Relaxed point defects in Ge4Se3S (Pmn21)

Each is one defect in a periodic cell, named by the atoms that it adds and removes. Nearby atoms may have rearranged, and its site needn't be the most stable one. Unless it was free, the lattice is the bulk crystal's, which may come from another functional.

One S vacancy (Ge32S7Se24, charge +2), relaxed in r2SCAN:
63
Lattice="0 11.4668 0 -11.241 5.7334 0 0 5.7334 11.4569" pbc="T T T"
Ge -2.871 4.108 0.034
Ge -11.198 6.905 0.006
Ge -2.812 9.849 0.036
Ge -8.357 9.85 0.042
Ge -11.171 12.724 0.021
Ge -8.378 15.599 0.073
Ge -5.555 7.012 0.193
Ge -5.548 12.727 0.164
Ge -0.057 4.5 2.462
Se -2.737 4.16 2.567
S -5.476 6.974 2.632
Se -8.358 9.887 2.577
Se -2.737 9.926 2.644
S -5.488 12.698 2.611
Se -11.139 12.752 2.618
Se -8.318 15.638 2.638
Se -11.148 18.406 2.606
Ge -5.691 10.284 2.847
Ge -5.614 4.558 2.856
Ge -8.553 7.297 2.896
Ge -2.998 7.34 2.909
Ge -3.002 13.012 2.884
Ge -8.511 13.069 2.883
Ge -0.061 10.154 2.967
Se -8.494 7.244 5.492
Se -2.872 7.341 5.509
Se -5.756 10.142 5.492
S -0.027 10.129 5.499
Se -2.941 12.962 5.505
Se -8.512 13.051 5.485
Se -5.467 15.871 5.519
Ge -8.325 9.868 5.825
Ge -2.827 9.905 5.813
Ge -11.211 13.219 5.774
Ge -2.898 15.539 5.792
Ge -8.361 15.599 5.808
Ge -11.164 18.36 5.836
Ge -5.533 7.028 5.932
Ge -5.604 12.759 5.927
Se -11.15 12.887 8.281
Se -8.357 15.657 8.331
S -5.473 6.989 8.353
Se -8.283 9.926 8.37
Se -2.684 9.933 8.37
S -5.516 12.699 8.362
Se -2.817 15.625 8.362
Se -11.138 18.474 8.397
Ge -0.107 4.501 8.649
Ge -2.977 7.321 8.64
Ge -5.662 10.267 8.632
Ge -8.531 13.075 8.637
Ge -5.644 16.025 8.636
Ge -3.034 13.008 8.66
Ge -8.498 18.783 8.652
Ge -0.073 10.2 8.821
S -0.035 15.952 11.025
Se -2.884 7.229 11.216
Se -5.625 10.125 11.243
Se -8.5 12.971 11.203
Se -2.888 12.968 11.242
Se -5.589 15.856 11.226
Se -8.466 18.722 11.216
S -11.187 15.966 11.371

One S vacancy (Ge32S7Se24, charge -2), relaxed in r2SCAN:
63
Lattice="0 11.4668 0 -11.241 5.7334 0 0 5.7334 11.4569" pbc="T T T"
Ge -2.946 4.132 0.001
Ge -11.158 6.954 0.03
Ge -8.396 9.875 0.042
Ge -8.67 15.566 0.044
Ge -5.477 6.982 0.059
Ge -5.583 12.732 0.123
Ge 0 6.601 0.48
Se -2.934 4.067 2.547
S -5.364 6.929 2.497
Se -2.771 9.766 2.511
S -5.47 12.669 2.539
Se -11.108 7.045 2.619
Se -8.243 9.874 2.552
Se -8.541 15.553 2.596
Ge -5.611 4.505 2.809
Ge -5.537 10.221 2.821
Ge -3.017 13.011 2.823
Ge -2.912 7.195 2.854
Ge -8.54 7.356 2.855
Ge -11.183 15.972 3.041
Se -11.145 11.972 3.143
Ge -8.698 12.897 3.066
Ge -11.189 10.387 5.327
Se -2.97 7.186 5.417
Se -8.54 7.353 5.43
Se -5.443 10.187 5.419
Se -2.881 12.953 5.405
Se -5.708 15.922 5.374
S -11.155 16.148 5.426
Ge -2.537 4.311 5.583
Se -8.545 13.131 5.564
Ge -8.637 9.937 5.659
Ge -2.805 9.963 5.653
Ge -8.423 15.744 5.714
Ge -11.157 18.536 5.665
Ge -5.573 7.011 5.78
Ge -5.479 12.761 5.773
Ge -11.19 12.873 5.909
S -5.446 12.734 8.231
Se -2.664 15.711 8.196
S -5.473 6.98 8.251
Se -2.812 9.949 8.253
Se -8.462 9.952 8.268
Se -8.335 15.726 8.337
Se -11.196 18.559 8.339
Ge -3.044 7.329 8.526
Ge -5.6 10.34 8.478
Se -11.072 12.878 8.514
Ge -2.95 13.152 8.456
Ge -5.59 16.026 8.502
Ge -8.522 13.133 8.644
Ge -0.024 10.277 8.686
Ge -11.164 10.356 8.676
Ge -8.669 18.837 8.654
Se -2.986 7.246 11.114
Se -5.568 10.173 11.101
Se -2.848 12.977 11.053
S -11.169 15.882 11.099
Se -5.562 15.898 11.119
Se -8.483 12.994 11.22
Se -8.736 18.695 11.223
S -11.149 21.705 11.181
Ge -2.798 15.553 11.45

One S vacancy (Ge32S7Se24, charge +1, atomic moments summing to 0.5 μB), relaxed in r2SCAN:
63
Lattice="0 11.4668 0 -11.241 5.7334 0 0 5.7334 11.4569" pbc="T T T"
Ge -2.856 4.116 0.049
Ge -8.419 9.864 0.041
Ge -2.814 9.86 0.04
Ge -11.179 12.717 0.007
Ge -8.43 15.609 0.072
Ge -5.552 7.007 0.194
Ge -5.544 12.733 0.165
Se -2.748 4.166 2.585
Ge -0.004 4.553 2.587
Se -11.143 6.994 2.602
S -5.457 6.978 2.638
Se -8.39 9.902 2.591
Se -2.769 9.929 2.644
S -5.478 12.7 2.615
Se -11.139 12.795 2.612
Se -8.356 15.651 2.649
Ge -5.611 4.565 2.874
Ge -8.55 7.316 2.903
Ge -2.983 7.342 2.911
Ge -5.665 10.291 2.874
Ge -3.002 13.029 2.889
Ge -8.541 13.076 2.901
Ge -0.044 10.217 3.026
Se -8.436 7.274 5.484
Se -2.786 7.319 5.51
Se -5.747 10.172 5.495
S -0.019 10.328 5.507
Se -8.593 13.027 5.484
Se -2.97 12.964 5.493
Se -5.487 15.902 5.51
Ge -8.364 9.886 5.803
Ge -2.706 9.908 5.819
Ge -11.238 12.319 5.768
Ge -8.555 15.587 5.798
Ge -2.893 15.558 5.768
Ge -11.173 18.468 5.765
Ge -5.484 7.035 5.904
Ge -5.622 12.769 5.93
S -5.436 7.008 8.336
Se -11.15 12.782 8.302
Se -2.834 15.637 8.342
Se -8.399 15.658 8.331
Se -8.301 9.945 8.366
Se -2.659 9.935 8.362
S -5.507 12.696 8.37
Se -11.135 18.474 8.41
Ge -0.043 4.512 8.611
Ge -2.956 7.333 8.632
Ge -5.645 10.268 8.627
Ge -3.036 13.027 8.642
Ge -8.56 13.078 8.623
Ge -5.62 16.055 8.617
Ge -8.53 18.801 8.638
Ge -0.009 10.227 8.828
S -11.221 21.682 11.064
Se -2.888 7.234 11.22
Se -5.609 10.142 11.235
Se -8.507 12.992 11.19
Se -2.901 12.98 11.231
Se -5.581 15.88 11.209
Se -8.483 18.743 11.208
Ge -11.196 12.604 11.428
S -11.176 15.982 11.394

One S vacancy (Ge32S7Se24, charge -1, atomic moments summing to 0.6 μB), relaxed in r2SCAN:
63
Lattice="0 11.4668 0 -11.241 5.7334 0 0 5.7334 11.4569" pbc="T T T"
Ge -8.439 9.86 0.039
Ge -8.683 15.546 0.03
Ge -11.145 6.932 0.051
Ge -5.478 6.99 0.086
Ge -5.576 12.716 0.09
Ge -11.203 12.37 0.382
Se -2.954 4.098 2.546
S -5.351 6.985 2.516
Se -2.802 9.843 2.497
S -5.488 12.688 2.517
Se -11.088 7.031 2.635
Se -8.285 9.865 2.55
Se -8.592 15.505 2.573
Ge -5.513 4.559 2.828
Ge -2.91 7.304 2.822
Ge -5.556 10.233 2.786
Ge -3.062 13.016 2.78
Ge -8.528 7.361 2.864
Se -11.173 12.068 3.013
Ge -8.698 12.905 3.006
Ge -11.139 15.969 3.072
Ge -0.027 4.607 5.068
Se -2.94 7.294 5.424
Se -5.478 10.183 5.428
Se -2.93 13 5.398
Se -5.464 15.955 5.414
Se -8.511 7.425 5.457
Se -8.649 13.137 5.543
S -10.95 16.157 5.51
Ge -2.72 15.594 5.609
Ge -2.909 9.887 5.691
Ge -8.668 10.029 5.707
Ge -8.501 15.748 5.743
Ge -11.078 18.568 5.725
Ge -5.515 7.03 5.805
Ge -5.495 12.775 5.807
Ge -11.203 12.786 5.892
Se -2.774 15.637 8.231
S -5.426 6.986 8.262
Se -2.868 9.899 8.273
Se -8.488 9.981 8.269
S -5.429 12.737 8.256
Se -8.416 15.74 8.333
Se -11.141 18.571 8.38
Ge -5.579 10.327 8.51
Se -11.061 12.853 8.477
Ge -2.962 13.09 8.519
Ge -5.559 16.031 8.503
Ge -3.009 7.313 8.561
Ge -8.524 13.137 8.642
Ge -8.623 18.833 8.65
Ge -11.153 10.321 8.664
Ge -11.207 16.011 8.701
Se -2.964 7.218 11.145
Se -5.562 10.151 11.123
Se -2.868 12.95 11.11
S -11.113 15.872 11.11
Se -5.552 15.866 11.122
S -11.145 21.683 11.149
Se -8.503 12.982 11.211
Se -8.657 18.675 11.211
Ge -2.969 9.84 11.429
Ge -2.843 15.549 11.433

One S vacancy (Ge32S7Se24, charge -3, atomic moments summing to 0.6 μB), loosely relaxed in r2SCAN:
63
Lattice="0 11.4668 0 -11.241 5.7334 0 0 5.7334 11.4569" pbc="T T T"
Ge -2.902 4.13 0.009
Ge -2.816 9.857 0.02
Ge -11.148 6.934 0.124
Ge -5.515 7.018 0.149
Ge -8.564 9.978 0.063
Ge -11.165 12.715 0.105
Ge -5.553 12.746 0.125
Ge -8.711 15.7 0.08
Se -2.798 9.803 2.533
Se -2.842 4.089 2.553
S -5.354 6.938 2.56
Se -8.384 9.935 2.623
Se -11.134 12.72 2.641
S -5.415 12.687 2.557
Se -8.479 15.616 2.646
Se -11.059 7.085 2.699
Ge -5.51 4.51 2.846
Ge -2.855 7.256 2.848
Ge -5.601 10.246 2.82
Ge -2.952 13.028 2.837
Ge -8.534 7.35 2.897
Ge -8.642 12.955 2.906
Ge -11.134 15.832 3.003
Se -2.851 7.172 5.429
Se -5.431 10.152 5.421
Se -2.855 12.95 5.427
S -11.069 15.728 5.41
Se -5.56 15.893 5.379
Se -8.464 7.165 5.468
Se -8.534 12.868 5.466
Ge -8.71 15.655 5.618
Ge -8.681 9.91 5.715
Ge -2.821 9.859 5.673
Ge -11.166 12.546 5.697
Ge -2.627 15.613 5.747
Ge -11.115 18.821 5.694
Ge -5.561 6.934 5.752
Ge -5.483 12.751 5.806
Ge -0.004 4.212 5.865
S -5.517 6.953 8.234
Se -2.848 9.885 8.257
Se -8.453 9.993 8.322
S -5.423 12.721 8.259
Se -11.187 12.853 8.313
Se -8.466 15.695 8.316
Se -2.783 15.662 8.305
Se -11.137 18.611 8.314
Ge -0.031 4.568 8.432
Ge -3.066 7.316 8.523
Ge -5.557 10.309 8.536
Ge -2.967 13.083 8.537
Ge -5.679 16.019 8.537
Ge -8.64 13.108 8.584
Ge -8.609 18.906 8.602
Ge -11.16 16.044 8.685
Se -2.988 7.248 11.111
Se -5.501 10.187 11.14
Se -2.934 12.997 11.125
Se -5.547 15.907 11.125
S -11.063 16.037 11.108
Se -8.582 13.074 11.163
Se -8.597 18.813 11.172
S -11.116 21.729 11.352

One Se vacancy (Ge32S8Se23, charge +2), loosely relaxed in r2SCAN:
63
Lattice="0 11.4668 0 -11.241 5.7334 0 0 5.7334 11.4569" pbc="T T T"
Ge -11.158 6.862 0.003
Ge -8.637 10.012 0
Ge -2.947 4.133 0.075
Ge -2.932 9.842 0.076
Ge -5.479 6.961 0.152
Ge -5.454 12.707 0.226
Se -11.109 7.004 2.579
S -5.445 6.963 2.591
Ge -8.588 7.399 2.564
Se -8.53 9.912 2.58
Se -11.063 12.787 2.583
Se -8.504 15.582 2.573
Se -2.867 4.144 2.653
Se -2.878 9.864 2.653
S -5.34 12.716 2.683
Ge -8.53 13.055 2.803
Ge -5.556 4.532 2.895
Ge -3.053 7.283 2.893
Ge -5.496 10.309 2.917
Ge -2.922 13.033 2.864
Ge -11.208 10.275 2.995
Ge -11.191 15.931 3.021
Se -3.068 7.22 5.504
Se -5.492 10.158 5.526
S -11.086 10.436 5.471
Se -2.69 12.907 5.517
Se -8.471 13.051 5.464
Se -5.51 15.844 5.526
S -11.116 16.031 5.49
Ge -8.688 10.315 5.729
Ge -2.934 9.912 5.805
Ge -0.062 12.684 5.763
Ge -11.222 12.816 5.795
Ge -8.546 15.724 5.845
Ge -2.934 15.652 5.82
Ge -5.469 12.685 5.94
Ge -5.58 6.957 6.003
Se -8.525 9.97 8.242
S -5.444 12.676 8.346
Se -11.219 18.485 8.342
Se -2.867 9.897 8.38
Se -11.089 12.807 8.38
Se -2.858 15.621 8.372
Se -8.473 15.652 8.385
S -5.411 18.415 8.414
Ge -8.64 18.768 8.472
Ge -3 7.284 8.646
Ge -5.546 10.262 8.642
Ge -2.98 13.024 8.649
Ge -11.168 10.227 8.713
Ge -0.014 10.175 8.743
Ge -8.558 13.1 8.661
Ge -5.506 15.985 8.682
Se -8.518 18.659 10.981
Se -2.895 7.181 11.242
Se -5.506 10.092 11.235
Se -2.871 12.916 11.227
S -11.101 15.932 11.183
S -11.042 21.642 11.155
Se -8.468 12.92 11.337
Se -5.485 15.839 11.27
Ge -11.155 18.381 11.41
Ge -8.585 21.385 11.433

One Se vacancy (Ge32S8Se23, charge -2), relaxed in r2SCAN:
63
Lattice="0 11.4668 0 -11.241 5.7334 0 0 5.7334 11.4569" pbc="T T T"
Ge -2.951 4.08 0.002
Ge -2.95 9.821 0.034
Ge -5.572 6.986 0.093
Ge -8.656 9.984 0.062
Ge -8.629 15.612 0.1
Ge -11.107 6.993 0.23
Ge -5.581 12.726 0.175
S -5.463 6.935 2.523
Se -2.928 4.071 2.574
Se -2.94 9.83 2.589
S -5.398 12.685 2.627
Se -8.516 9.885 2.655
Se -11.121 12.723 2.659
Se -8.527 15.598 2.716
Ge -5.58 4.506 2.844
Se -10.973 18.458 2.827
Ge -3.091 7.279 2.895
Ge -5.586 10.271 2.891
Ge -2.969 12.981 2.908
Ge -8.617 12.979 2.95
Ge -8.486 7.267 3.078
Ge -11.121 10.163 3.087
Ge -11.131 15.871 3.178
Se -3.459 7.267 5.438
S -11.036 10.105 5.508
Se -5.526 10.186 5.483
Se -8.606 12.803 5.52
Se -2.915 12.965 5.47
S -11.031 15.725 5.525
Se -5.516 15.824 5.477
Ge -8.468 7.159 5.637
Ge -2.989 9.905 5.748
Ge -11.106 12.714 5.705
Ge -8.691 15.981 5.739
Ge -8.643 9.9 5.789
Ge -5.508 12.766 5.839
Ge -2.909 15.614 5.781
Ge -5.915 6.805 6.001
Se -2.948 9.876 8.302
S -5.443 12.704 8.281
Se -2.923 15.626 8.336
S -5.56 18.375 8.326
Se -11.201 18.602 8.283
Se -8.555 10.015 8.378
Se -11.171 12.821 8.368
Se -8.551 15.777 8.359
Ge -8.714 18.895 8.368
Ge -3.055 7.294 8.551
Ge -5.608 10.305 8.567
Ge -2.973 13.072 8.568
Ge -8.671 13.175 8.571
Ge -5.66 15.942 8.646
Ge -11.177 16.135 8.681
Ge -11.165 10.284 8.799
Se -3.021 7.228 11.12
Se -5.543 10.134 11.172
Se -2.999 12.968 11.167
Se -8.629 13.105 11.184
Se -5.567 15.873 11.226
S -11.075 16.055 11.171
Se -8.575 18.803 11.222
S -11.065 21.773 11.255
Ge -11.097 18.47 11.401

One Se vacancy (Ge32S8Se23, charge +1, atomic moments summing to 0.6 μB), relaxed in r2SCAN:
63
Lattice="0 11.4668 0 -11.241 5.7334 0 0 5.7334 11.4569" pbc="T T T"
Ge -2.943 4.111 0.047
Ge -11.123 6.904 0.019
Ge -5.465 6.993 0.138
Ge -2.929 9.865 0.065
Ge -5.487 12.74 0.199
Se -8.537 15.668 2.52
Se -2.907 4.154 2.617
S -5.426 6.988 2.573
Se -11.072 7.104 2.629
Ge -8.565 7.489 2.633
Se -2.918 9.89 2.632
Se -8.535 9.998 2.559
Se -11.089 12.816 2.595
S -5.4 12.726 2.663
Ge -5.5 4.565 2.889
Ge -3.049 7.326 2.894
Ge -5.509 10.298 2.92
Ge -3.002 13.046 2.893
Ge -8.562 13.137 2.852
Ge -11.156 10.292 2.962
Ge -11.11 16.037 3.046
S -10.971 10.369 5.427
Se -3.18 7.276 5.497
Se -5.526 10.173 5.515
Se -2.867 12.971 5.507
Se -8.551 13.164 5.481
Se -5.428 15.857 5.514
S -10.926 16.186 5.484
Ge -8.994 9.045 5.74
Ge -3.002 9.879 5.774
Ge -11.063 12.755 5.816
Ge -2.877 15.595 5.792
Ge -8.521 15.725 5.783
Ge -5.457 12.735 5.906
Ge -11.102 18.563 5.856
Ge -5.641 6.959 5.963
Se -8.571 9.787 8.143
S -5.397 12.728 8.349
S -5.409 6.962 8.4
Se -2.943 9.89 8.366
Se -11.017 12.754 8.419
Se -8.51 15.591 8.41
Se -2.873 15.627 8.377
Se -11.187 18.464 8.399
Ge -8.623 18.732 8.504
Ge -3.015 7.286 8.635
Ge -5.532 10.307 8.618
Ge -2.983 13.056 8.632
Ge -11.171 10.191 8.724
Ge -8.517 13.073 8.689
Ge -5.508 15.999 8.666
Ge -11.222 15.906 8.764
Se -8.527 18.705 11.1
Se -2.927 7.223 11.234
Se -5.515 10.133 11.225
Se -2.88 12.975 11.231
S -11.078 15.956 11.192
S -11.031 21.669 11.165
Se -5.51 15.879 11.256
Se -8.483 13.001 11.393
Ge -8.612 15.703 11.436
Ge -8.587 21.326 11.394
Ge -11.142 18.405 11.452

One Se vacancy (Ge32S8Se23, charge -1, atomic moments summing to 0.6 μB), relaxed in r2SCAN:
63
Lattice="0 11.4668 0 -11.241 5.7334 0 0 5.7334 11.4569" pbc="T T T"
Ge -2.956 9.828 0.017
Ge -5.552 6.997 0.072
Ge -8.653 9.929 0.054
Ge -8.631 15.611 0.121
Ge -11.105 6.962 0.235
Ge -5.547 12.736 0.156
S -5.461 6.973 2.507
Se -2.942 4.118 2.568
Se -2.957 9.869 2.577
S -5.384 12.735 2.605
Se -8.544 9.827 2.66
Se -11.118 12.681 2.657
Se -8.546 15.53 2.741
Ge -5.58 4.549 2.814
Se -10.969 18.41 2.838
Ge -3.1 7.318 2.867
Ge -5.576 10.327 2.875
Ge -8.623 12.946 2.922
Ge -2.957 13.032 2.897
Ge -8.473 7.259 3.02
Ge -11.153 10.143 3.063
Ge -11.137 15.851 3.181
Se -3.472 7.329 5.434
S -11.054 10.124 5.517
Se -5.532 10.248 5.471
Se -8.605 12.771 5.533
Se -2.905 13.019 5.47
S -11.039 15.717 5.547
Se -5.536 15.862 5.465
Ge -8.38 7.195 5.6
Ge -11.15 12.679 5.72
Ge -3.004 9.913 5.756
Ge -8.686 9.983 5.816
Ge -2.912 15.609 5.773
Ge -8.764 16.049 5.795
Ge -5.485 12.8 5.867
Ge -5.856 6.807 6.021
Se -2.945 9.876 8.311
S -5.444 12.706 8.302
Se -2.924 15.618 8.336
Se -8.541 15.754 8.322
S -5.545 18.367 8.339
Se -11.208 18.588 8.306
Se -8.563 10.015 8.377
Se -11.184 12.808 8.366
Ge -8.726 18.866 8.442
Ge -3.048 7.28 8.566
Ge -5.592 10.306 8.574
Ge -8.684 13.13 8.58
Ge -2.962 13.056 8.588
Ge -5.629 15.921 8.643
Ge -11.2 16.114 8.665
Ge -11.182 10.27 8.811
Se -2.998 7.216 11.135
Se -5.538 10.127 11.177
Se -2.977 12.955 11.181
Se -8.607 13.066 11.18
Se -5.557 15.863 11.223
S -11.069 16.015 11.159
Se -8.576 18.802 11.193
S -11.057 21.75 11.265
Ge -11.109 18.432 11.389
Ge -2.95 9.825 11.451

One Se vacancy (Ge32S8Se23, charge -3, atomic moments summing to 0.6 μB), relaxed in r2SCAN:
63
Lattice="0 11.4668 0 -11.241 5.7334 0 0 5.7334 11.4569" pbc="T T T"
Ge -2.988 4.132 0.094
Ge -2.992 9.872 0.084
Ge -8.665 9.97 0.055
Ge -8.646 15.638 0.106
Ge -11.167 6.994 0.179
Ge -5.602 12.75 0.294
Ge -5.615 7.017 0.355
Se -2.894 3.814 2.658
Se -2.892 9.562 2.654
Se -8.498 9.815 2.67
S -5.34 12.413 2.728
Se -11.017 12.688 2.72
Se -8.48 15.549 2.748
S -5.331 6.701 2.763
Se -10.986 18.393 2.761
Ge -2.876 6.983 2.925
Ge -5.574 10.004 2.939
Ge -2.875 12.708 2.973
Ge -8.505 12.943 2.971
Ge -5.577 15.758 2.963
Ge -8.506 7.239 3.112
Ge -11.136 10.151 3.09
Ge -11.132 15.818 3.14
Se -2.739 6.871 5.448
Se -5.521 9.873 5.52
S -11.073 10.169 5.505
Se -2.789 12.631 5.481
Se -8.38 12.785 5.534
Se -5.514 15.613 5.521
S -11.065 15.672 5.488
Ge -8.437 7.234 5.638
Ge -11.225 12.738 5.64
Ge -2.883 10.124 5.733
Ge -2.928 15.802 5.728
Ge -5.9 7.269 5.812
Ge -8.675 10.015 5.789
Ge -5.656 12.908 5.752
Ge -8.761 16.149 5.75
S -5.563 12.85 8.218
S -5.597 7.149 8.274
Se -0.005 7.124 8.314
Se -2.948 10.044 8.317
Se -8.561 15.807 8.311
Se -2.95 15.772 8.314
Se -8.569 10.05 8.376
Se -0.039 12.89 8.418
Ge -8.777 18.897 8.355
Ge -3.167 7.442 8.477
Ge -5.639 10.435 8.549
Ge -8.737 13.198 8.496
Ge -3.115 13.185 8.493
Ge -5.659 16.181 8.528
Ge -0.001 10.403 8.695
Ge -11.222 10.334 8.754
Se -3.1 7.355 11.06
Se -8.679 13.126 11.122
Se -3.116 13.092 11.077
Se -5.585 15.986 11.146
Se -5.58 10.261 11.165
S -11.102 16.06 11.17
Se -8.639 18.848 11.166
S -11.092 21.787 11.206
Ge -11.153 18.489 11.34

One Ge vacancy (Ge31S8Se24, charge -2), relaxed in r2SCAN:
63
Lattice="0 11.4668 0 -11.241 5.7334 0 0 5.7334 11.4569" pbc="T T T"
Ge -2.957 4.174 0.007
Ge -2.841 9.852 0.017
Ge -5.695 7.078 0.095
Ge -5.441 12.716 0.087
Se -2.869 4.211 2.588
S -5.539 7.008 2.558
Se -2.864 9.915 2.592
Se -8.5 9.97 2.627
S -5.454 12.728 2.55
Se -11.171 12.825 2.636
Se -8.494 15.716 2.61
Se -11.216 7.107 2.726
Ge -5.622 4.596 2.836
Ge -3.074 7.344 2.808
Ge -5.587 10.335 2.845
Ge -2.996 13.11 2.842
Ge -8.716 7.387 2.857
Ge -8.653 13.135 2.87
Ge -11.179 10.297 3.018
Ge -11.191 16.075 2.957
Se -2.994 7.287 5.423
Se -2.981 13.025 5.44
S -11.057 15.994 5.443
Se -8.587 7.33 5.477
Se -5.503 10.198 5.459
S -11.047 10.279 5.483
Se -8.596 13.077 5.491
Se -5.505 15.922 5.452
Ge -11.145 18.431 5.608
Ge -8.617 9.918 5.78
Ge -2.934 9.869 5.764
Ge -2.922 15.608 5.755
Ge -8.609 15.678 5.755
Ge -5.513 7.023 5.935
Ge -11.129 12.719 5.91
Ge -5.53 12.768 5.931
Se -2.808 9.853 8.347
Se -2.786 15.589 8.337
Se -8.421 9.887 8.394
S -5.393 12.679 8.369
Se -8.405 15.644 8.384
S -5.37 18.391 8.382
Se -11.085 18.48 8.431
Se -11.032 12.719 8.495
Ge -5.56 10.265 8.632
Ge -2.901 13.02 8.649
Ge -5.546 15.974 8.623
Ge -2.91 7.279 8.676
Ge -8.497 13.031 8.738
Ge -8.557 18.749 8.684
Ge -11.151 10.109 8.835
Ge -11.141 15.916 8.794
Se -2.827 7.237 11.232
Se -5.516 10.13 11.203
Se -2.807 12.948 11.192
Se -5.452 15.808 11.202
S -11.068 15.87 11.198
S -11.106 21.335 11.19
Se -8.414 12.958 11.277
Se -8.453 18.677 11.257
Ge -11.146 18.484 11.395
Ge -8.731 21.334 11.426
Ge -8.643 15.618 11.452

One interstitial S atom (Ge32S9Se24, charge -2), loosely relaxed in r2SCAN:
65
Lattice="0 11.4668 0 -11.241 5.7334 0 0 5.7334 11.4569" pbc="T T T"
Ge -5.545 12.746 0.028
Ge -5.631 7.04 0.067
Ge -8.577 15.673 0.109
Ge -11.118 6.78 0.221
Ge -8.847 10.032 0.416
S -10.511 9.018 1.83
Se -2.961 4.124 2.318
S -5.567 7.079 2.466
Se -2.553 9.781 2.489
S -5.429 12.847 2.478
Se -0.128 6.567 2.646
Ge -3.087 7.282 2.74
Ge -3.041 13.041 2.712
Se -8.27 15.76 2.703
Se -11.216 17.844 2.75
Ge -5.759 4.626 2.801
Ge -8.878 7.434 2.832
Ge -5.48 10.411 2.794
Se -7.944 10.4 2.897
Ge -8.813 12.849 2.899
Ge -11.098 15.429 3.119
Ge -0.647 4.257 3.461
Se -3.014 7.284 5.363
Se -5.318 10.221 5.406
Se -2.956 13.052 5.355
Se -5.422 15.936 5.412
Se -8.608 7.408 5.484
Se -8.61 13.081 5.507
S -10.928 15.953 5.539
Ge -2.831 9.867 5.621
Ge -2.873 15.627 5.686
Ge -8.539 15.695 5.727
Ge -11.096 18.434 5.686
Ge -5.523 7.03 5.839
Ge -5.479 12.775 5.813
Ge -8.488 9.966 6.027
Ge -11.086 12.676 5.989
S -10.832 10.273 6.112
Se -2.798 9.888 8.213
Se -2.684 15.648 8.246
S -5.406 6.944 8.293
S -5.376 12.751 8.263
Se -11.08 18.641 8.304
Se -8.33 15.703 8.424
Ge -2.973 7.26 8.532
Ge -0.067 10.338 8.502
Ge -2.924 13.08 8.519
Se -8.348 9.879 8.611
Ge -5.584 10.32 8.574
Se -11.005 12.892 8.552
Ge -5.635 15.969 8.566
Ge -11.103 10.237 8.696
Ge -8.479 13.117 8.736
Ge -8.541 18.718 8.758
S -0.121 10.423 10.811
Se -2.901 7.193 11.096
Se -5.532 10.163 11.124
Se -2.89 12.972 11.101
Ge -2.902 9.888 11.236
Se -5.472 15.868 11.172
Se -8.423 12.868 11.281
Se -8.565 18.641 11.333
S -10.958 21.565 11.322
Ge -0.085 12.708 11.437
Ge -2.852 15.607 11.399

One interstitial Se atom (Ge32S8Se25, charge -3, atomic moments summing to 0.6 μB), relaxed in r2SCAN:
65
Lattice="0 11.4668 0 -11.241 5.7334 0 0 5.7334 11.4569" pbc="T T T"
S -10.658 11.04 0.124
S -10.732 16.755 0.24
Ge -8.358 5.023 0.315
Se -8.661 13.873 0.3
Se -8.535 8.165 0.351
Ge -11.021 7.664 0.647
Ge -8.313 10.732 0.554
Ge -11.108 13.367 0.589
Se -2.935 3.186 1.978
S -4.965 6.125 1.967
Se -3.03 8.956 2.045
S -5.163 11.819 2.036
Ge -2.626 6.432 2.249
Ge -2.793 12.128 2.229
Ge -5.575 9.401 2.266
Ge -5.607 15.254 2.273
Se -7.884 16.692 2.702
Se -8.51 10.723 3.034
Se -11.169 13.054 3.1
Se -10.767 7.558 3.172
Ge -10.994 10.357 3.208
Ge -8.31 7.792 3.336
Ge -8.92 13.923 3.687
Se -10.301 16 4.118
Se -2.979 6.398 4.794
Se -5.568 9.249 4.811
Se -2.978 12.068 4.805
Se -5.303 15.005 4.832
Ge -5.524 6.682 5.107
Ge -2.964 9.539 5.075
Ge -5.502 12.434 5.131
Ge -2.79 15.289 5.089
S -10.787 10.34 5.668
Ge -0.519 9.395 5.781
Se -8.572 7.59 5.997
Ge -8.493 10.743 6.122
Se -8.831 13.289 6.176
Ge -11.089 19.45 6.211
Ge -8.785 16.538 6.277
Ge 0.001 7.187 6.946
S -10.985 16.761 7.22
S -5.305 6.616 7.561
Se -3.16 9.393 7.591
S -5.244 12.372 7.566
Se -2.854 15.239 7.598
Ge -2.965 6.763 7.891
Ge -5.609 9.965 7.909
Ge -2.891 12.696 7.856
Ge -5.762 15.718 8.001
Se -8.682 10.786 8.682
Se -10.995 19.63 8.863
Se -8.065 16.549 8.996
Se -10.853 13.969 9.21
Ge -8.326 14.059 9.24
Ge -8.5 19.651 9.153
Ge -11.178 10.746 9.258
Ge -0.721 10.508 9.521
Se -3.089 12.469 10.423
Se -3.109 18.18 10.433
Se -5.308 9.661 10.463
Se -5.134 15.346 10.491
Ge -2.828 9.123 10.959
Ge -2.638 14.895 10.961
Ge -5.56 12.115 11.081
Ge -5.7 17.717 11.135
